Relaxed surfaces of NaLaW2O8 (I-4)

Miller indices refer to the conventional cell with roughly a = 5.3 Å, c = 11.5 Å. A slab's termination, or an adsorbate's site, needn't be the most stable one. Unless it was free, the lattice is the bulk crystal's, which may come from another functional.

A (112) slab (4 La, 4 Na, 32 O and 8 W atoms), relaxed in r2SCAN+rVV10 with the first 22 atoms held:
48
Lattice="6.8375 0 0 0 7.5168 0 0 0 28.5519" pbc="T T F"
O 5.5 4.177 11.908
O 0.892 5.961 12.012
O 5.145 7.098 12.447
Na 2.706 0 12.705
La 6.124 1.879 12.705
W 2.706 3.758 12.705
W 6.124 5.638 12.705
O 3.716 2.324 12.98
O 1.086 3.433 13.356
O 3.358 5.193 13.524
O 0.597 0.325 14.099
O 6.123 5.315 14.453
O 3.434 0.419 15.047
O 5.663 2.202 15.152
O 3.079 3.34 15.587
W 0.64 0 15.845
W 4.059 1.879 15.845
Na 0.64 3.758 15.845
La 4.059 5.638 15.845
O 1.65 6.082 16.12
O 5.858 7.191 16.496
O 1.292 1.434 16.663
O 4.631 0.085 7.87
O 0.896 0.421 8.723
O 3.13 2.131 9.094
O 0.562 3.408 9.089
W 1.459 1.9 9.556
La 1.282 5.698 9.631
W 4.77 7.498 9.573
Na 4.921 3.582 9.681
O 5.805 6.019 9.833
O 5.539 1.441 10.341
O 3.168 7.005 10.253
O 2.665 4.128 10.954
O 1.358 1.59 11.329
O 5.346 4.034 17.217
O 4.041 1.514 17.6
O 1.374 4.142 18.194
O 3.585 6.073 18.31
O 1.045 7.223 18.826
La 1.949 1.981 18.911
Na 5.552 7.351 18.888
W 5.424 3.698 18.991
W 1.974 5.674 19.007
O 6.454 2.26 19.369
O 3.806 3.331 19.656
O 6.06 5.123 19.773
O 2.19 5.444 20.688

A (112) slab (6 La, 6 Na, 48 O and 12 W atoms), relaxed in r2SCAN+rVV10 with the first 24 atoms held:
72
Lattice="6.8375 0 0 0 7.5168 0 0 0 34.8313" pbc="T T F"
O 6.123 5.315 14.453
O 3.434 0.419 15.047
O 5.663 2.202 15.152
O 3.079 3.34 15.587
W 0.64 0 15.845
W 4.059 1.879 15.845
Na 0.64 3.758 15.845
La 4.059 5.638 15.845
O 1.65 6.082 16.12
O 5.858 7.191 16.496
O 1.292 1.434 16.663
O 5.369 4.084 17.239
O 4.057 1.556 17.592
O 1.369 4.177 18.187
O 3.597 5.961 18.292
O 1.013 7.098 18.727
Na 5.411 0 18.984
La 1.993 1.879 18.984
W 5.411 3.758 18.984
W 1.993 5.638 18.984
O 6.422 2.324 19.259
O 3.792 3.433 19.636
O 6.064 5.193 19.803
O 3.303 0.325 20.379
O 4.627 0.126 7.826
O 0.901 0.453 8.696
O 0.569 3.433 9.049
O 3.141 2.163 9.06
W 4.764 0.005 9.527
W 1.47 1.932 9.523
Na 4.929 3.602 9.648
La 1.269 5.729 9.611
O 5.786 6.035 9.773
O 3.16 7.04 10.21
O 5.548 1.45 10.311
O 2.661 4.163 10.922
O 1.372 1.64 11.302
O 5.522 4.173 11.871
O 0.882 6.015 11.984
O 5.121 7.095 12.427
Na 2.715 0.018 12.678
La 6.146 1.863 12.662
W 2.701 3.769 12.666
W 6.116 5.641 12.698
O 3.714 2.324 12.933
O 1.073 3.486 13.346
O 3.385 5.191 13.5
O 0.602 0.316 14.084
O 1.993 5.318 20.747
O 6.133 0.425 21.345
O 1.557 2.176 21.448
O 5.781 3.327 21.885
W 3.34 0.032 22.136
Na 3.321 3.789 22.135
W 6.782 1.874 22.163
La 6.759 5.62 22.171
O 4.34 6.11 22.459
O 1.723 7.202 22.807
O 3.983 1.494 22.947
O 1.201 4.012 23.516
O 6.745 1.504 23.917
O 4.061 4.165 24.494
O 6.287 6.071 24.616
O 3.752 7.253 25.138
La 4.643 2.004 25.201
Na 1.416 7.367 25.198
W 1.285 3.707 25.299
W 4.667 5.694 25.306
O 2.315 2.277 25.692
O 6.506 3.34 25.964
O 1.916 5.144 26.065
O 4.88 5.449 26.985
